Relaxed point defects in GaAl2CoO6 (Cm)

Each is one defect in a periodic cell, named by the atoms that it adds and removes. Nearby atoms may have rearranged, and its site needn't be the most stable one. Unless it was free, the lattice is the bulk crystal's, which may come from another functional.

One interstitial F atom (Al20Co10FGa10O60, charge -1), loosely relaxed in r2SCAN:
101
Lattice="4.5616 -7.334 5.5037 4.5616 7.334 5.5037 -2.7378 0 11.0035" pbc="T T T"
Al 1.424 -1.487 1.758
Al 1.437 1.454 1.774
O 1.284 -0.007 3.063
Ga -0.002 -0.009 4.406
O 2.874 1.376 4.785
O 2.871 4.489 4.786
O 2.761 -4.399 4.869
O 2.769 -1.466 4.867
O 0.428 0.015 6.168
F 2.091 2.932 6.206
Al 3.227 -4.4 6.583
Al 3.222 -1.434 6.588
Al 3.186 1.559 6.568
Al 3.185 4.306 6.568
O 4.151 -5.88 6.878
O 4.15 -2.921 6.879
O 4.135 0.05 6.881
O 4.298 2.933 6.925
O 4.135 5.814 6.88
Al 5.999 -2.923 7.279
Al 0.066 -1.469 7.254
Al 5.986 0.019 7.262
Al 0.014 1.445 7.292
O 1.919 -4.4 7.852
O 1.907 -1.464 7.855
O 1.885 1.415 7.933
O 1.885 4.451 7.933
O 5.845 -4.4 8.598
O 5.845 -1.46 8.566
O -0.091 -0.02 8.572
O 5.871 1.467 8.57
O 5.871 4.4 8.57
Co 1.73 -2.931 9.167
Co 1.715 -0.006 9.184
Co 1.707 2.933 9.188
O 3.553 -5.895 9.517
O 3.552 -2.905 9.519
O 3.544 0.007 9.591
O 3.534 2.934 9.592
O 3.544 5.86 9.591
Ga 4.504 -4.401 9.89
Ga 4.558 -1.456 9.909
Ga -1.371 0.003 9.914
Ga 4.561 1.473 9.887
Ga 4.561 4.393 9.886
O 1.455 -4.4 10.383
O 1.377 -1.479 10.369
O 7.333 -0.001 10.37
O 1.353 1.461 10.382
O 1.354 4.408 10.381
O 4.449 -4.4 11.694
O 4.988 -1.482 11.671
O -0.942 -0.013 11.675
O 4.994 1.465 11.657
O 4.994 4.402 11.657
Al 1.987 -4.4 12.093
Al 1.796 -1.439 12.09
Al 7.786 -0.033 12.092
Al 1.849 1.472 12.083
Al 1.85 4.394 12.083
O 2.777 0.008 12.366
O 2.787 2.933 12.369
O 2.777 5.858 12.367
O 2.721 -5.955 12.488
O 2.72 -2.846 12.489
Al 4.574 -2.912 12.796
Al 4.627 0.003 12.758
Al 4.638 2.934 12.757
O 0.544 1.457 13.34
O 0.544 4.407 13.34
O 0.591 -4.4 13.359
O 0.517 -1.479 13.357
O 6.469 -0.005 13.357
O 4.468 -4.4 14.1
O 4.471 -1.447 14.075
O 4.476 1.476 14.059
O 4.477 4.391 14.059
Co 0.385 -0.024 14.642
Co 0.372 -2.934 14.675
Co 6.277 -1.46 14.686
Co 6.292 1.464 14.671
Co 0.383 2.932 14.657
O 2.203 -0.014 15.033
O 2.203 2.934 15.043
O 2.203 5.88 15.036
O 2.179 -5.863 15.135
O 2.178 -2.937 15.136
Ga 3.187 -4.4 15.444
Ga 3.191 -1.47 15.417
Ga 3.182 1.459 15.41
Ga 3.184 4.407 15.41
O 5.941 0.012 15.873
O 3.618 -4.401 17.204
O 3.62 -1.454 17.178
O 3.672 1.455 17.154
O 3.673 4.412 17.154
Al 6.359 -0.029 17.594
Al 3.338 2.933 18.254
O 5.08 0.011 18.862
Co 4.946 -1.444 20.146
Co 4.934 1.469 20.179

One interstitial F atom (Al20Co10FGa10O60, charge +1), loosely relaxed in r2SCAN:
101
Lattice="4.5616 -7.334 5.5037 4.5616 7.334 5.5037 -2.7378 0 11.0035" pbc="T T T"
Al 1.462 -1.481 1.804
Al 1.462 1.486 1.805
O 1.289 0.003 3.098
Ga -0.014 -0.002 4.428
O 2.772 -4.373 4.89
O 2.795 -1.465 4.871
O 2.79 1.48 4.868
O 2.777 4.384 4.887
O 0.497 -0.003 6.167
Al 3.238 -4.401 6.591
Al 3.248 -1.469 6.588
Al 3.233 1.477 6.588
Al 3.244 4.399 6.589
O 4.183 -5.864 6.883
O 4.154 -2.943 6.907
O 4.147 0.01 6.904
O 4.166 2.938 6.894
O 4.183 5.866 6.877
Al 0.161 -1.504 7.24
Al 0.133 1.487 7.242
Al 6.004 -2.934 7.26
Al 5.992 0.004 7.254
Al 6.011 2.939 7.254
O 1.913 4.394 7.836
O 1.917 -4.41 7.85
O 1.942 -1.479 7.876
O 1.929 1.478 7.873
O -0.096 0.003 8.548
O 5.857 -4.399 8.567
O 5.832 -1.484 8.585
O 5.833 1.494 8.579
O 5.852 4.407 8.565
Co 1.722 -2.952 9.173
Co 7.61 -1.459 9.25
Co 1.724 0.001 9.171
Co 1.712 2.949 9.165
Co 7.614 1.477 9.251
O 3.52 -5.876 9.583
O 3.529 -2.951 9.59
O 3.522 0.003 9.59
O 3.522 2.954 9.581
O 3.514 5.879 9.579
Ga 4.554 -4.406 9.89
Ga 4.523 -1.472 9.889
Ga 4.523 1.479 9.885
Ga 4.548 4.409 9.891
Ga -1.222 0.021 10.028
O 1.379 -4.457 10.343
O 1.371 4.46 10.329
O 1.352 -1.47 10.357
O 7.247 0.007 10.434
O 1.344 1.47 10.356
O 5.024 -4.405 11.642
O 4.97 -1.484 11.641
O 4.969 1.482 11.639
O 5.054 4.387 11.637
O -0.874 0.003 11.758
Al 1.84 -4.472 12.079
Al 1.834 -1.488 12.081
Al 7.83 0.002 12.089
Al 1.833 1.483 12.078
Al 1.846 4.465 12.062
O 2.751 -2.975 12.342
O 2.753 2.965 12.336
O 2.859 -5.866 12.445
O 2.755 -0.002 12.354
O 2.918 5.803 12.468
Al 4.599 -2.951 12.72
Al 4.598 0.001 12.687
Al 4.6 2.946 12.723
O 6.468 0.003 13.263
O 0.544 -4.428 13.37
O 0.559 -1.476 13.382
O 0.559 1.483 13.38
O 0.547 4.447 13.359
O 4.454 -1.508 14
O 4.46 1.508 14.007
O 4.481 -4.394 14.051
O 4.499 4.385 14.058
Co 6.279 -1.484 14.573
Co 6.287 1.486 14.601
Co 0.371 -2.935 14.682
Co 0.379 0.007 14.686
Co 0.376 2.947 14.679
O 2.205 -5.947 15.027
O 2.21 5.988 14.992
O 2.187 -2.953 15.061
O 2.207 0.013 15.057
O 2.194 2.974 15.066
Ga 3.18 -4.427 15.39
Ga 3.186 -1.476 15.393
O 5.762 -0.002 15.383
Ga 3.194 1.496 15.399
Ga 3.181 4.459 15.377
F 5.636 -0.193 17.055
O 3.63 4.422 17.149
O 3.632 -4.411 17.158
O 3.531 -1.476 17.174
O 3.605 1.472 17.17
Al 6.695 -0.041 18.465
O 5.025 0.008 19.106

One interstitial F atom (Al20Co10FGa10O60, atomic moments summing to 1 μB), loosely relaxed in r2SCAN:
101
Lattice="4.5616 -7.334 5.5037 4.5616 7.334 5.5037 -2.7378 0 11.0035" pbc="T T T"
Al 1.423 -1.487 1.758
Al 1.433 1.457 1.77
O 1.292 -0.003 3.068
Ga -0.008 -0.011 4.407
O 2.888 1.379 4.782
O 2.884 4.486 4.782
O 2.762 -4.4 4.866
O 2.774 -1.461 4.865
O 0.431 0.017 6.166
F 2.095 2.931 6.199
Al 3.225 -4.401 6.584
Al 3.221 -1.435 6.593
Al 3.187 1.56 6.58
Al 3.186 4.305 6.579
O 4.149 -5.88 6.88
O 4.148 -2.921 6.881
O 4.135 0.05 6.878
O 4.302 2.933 6.922
O 4.135 5.814 6.878
Al 5.995 -2.924 7.275
Al 0.065 -1.469 7.25
Al 5.985 0.019 7.263
Al 0.008 1.446 7.29
O 1.918 -4.4 7.856
O 1.905 -1.462 7.86
O 1.884 1.417 7.938
O 1.885 4.45 7.937
O 5.849 -4.4 8.603
O 5.852 -1.463 8.571
O -0.09 -0.02 8.573
O 5.873 1.465 8.572
O 5.873 4.402 8.571
Co 1.728 -2.93 9.167
Co 1.714 -0.005 9.184
Co 1.704 2.934 9.189
O 3.546 -5.898 9.515
O 3.545 -2.902 9.516
O 3.539 0.008 9.585
O 3.528 2.933 9.587
O 3.539 5.858 9.585
Ga 4.491 -4.4 9.886
Ga 4.552 -1.455 9.91
Ga -1.371 0.006 9.915
Ga 4.558 1.475 9.887
Ga 4.559 4.391 9.886
O 1.453 -4.401 10.377
O 1.376 -1.478 10.364
O 7.337 -0.006 10.368
O 1.353 1.46 10.379
O 1.354 4.407 10.378
O 4.449 -4.4 11.69
O 4.991 -1.484 11.669
O -0.94 -0.014 11.677
O 4.997 1.464 11.655
O 4.996 4.403 11.655
Al 1.985 -4.4 12.092
Al 1.794 -1.439 12.088
Al 7.784 -0.032 12.096
Al 1.851 1.473 12.082
Al 1.851 4.394 12.082
O 2.775 0.007 12.364
O 2.787 2.933 12.368
O 2.776 5.859 12.365
O 2.717 -5.955 12.485
O 2.717 -2.846 12.487
Al 4.57 -2.913 12.793
Al 4.626 0.002 12.754
Al 4.638 2.934 12.752
O 0.545 1.46 13.349
O 0.545 4.405 13.349
O 0.592 -4.4 13.366
O 0.52 -1.469 13.369
O 6.467 -0.006 13.362
O 4.468 -4.399 14.099
O 4.472 -1.447 14.076
O 4.478 1.475 14.058
O 4.478 4.392 14.057
Co 0.373 -2.934 14.677
Co 6.276 -1.461 14.687
Co 0.387 -0.019 14.651
Co 6.29 1.462 14.67
Co 0.386 2.932 14.657
O 2.199 -0.014 15.031
O 2.202 2.934 15.04
O 2.198 5.88 15.033
O 2.176 -5.863 15.134
O 2.175 -2.937 15.135
Ga 3.187 -4.399 15.443
Ga 3.192 -1.474 15.418
Ga 3.189 1.46 15.409
Ga 3.191 4.407 15.409
O 5.941 0.01 15.868
O 3.623 -4.4 17.204
O 3.623 -1.453 17.18
O 3.677 1.452 17.154
O 3.678 4.414 17.154
Al 6.357 -0.029 17.592
Al 3.341 2.933 18.255
O 5.083 0.003 18.873
Co 4.948 -1.449 20.153
Co 4.935 1.469 20.181
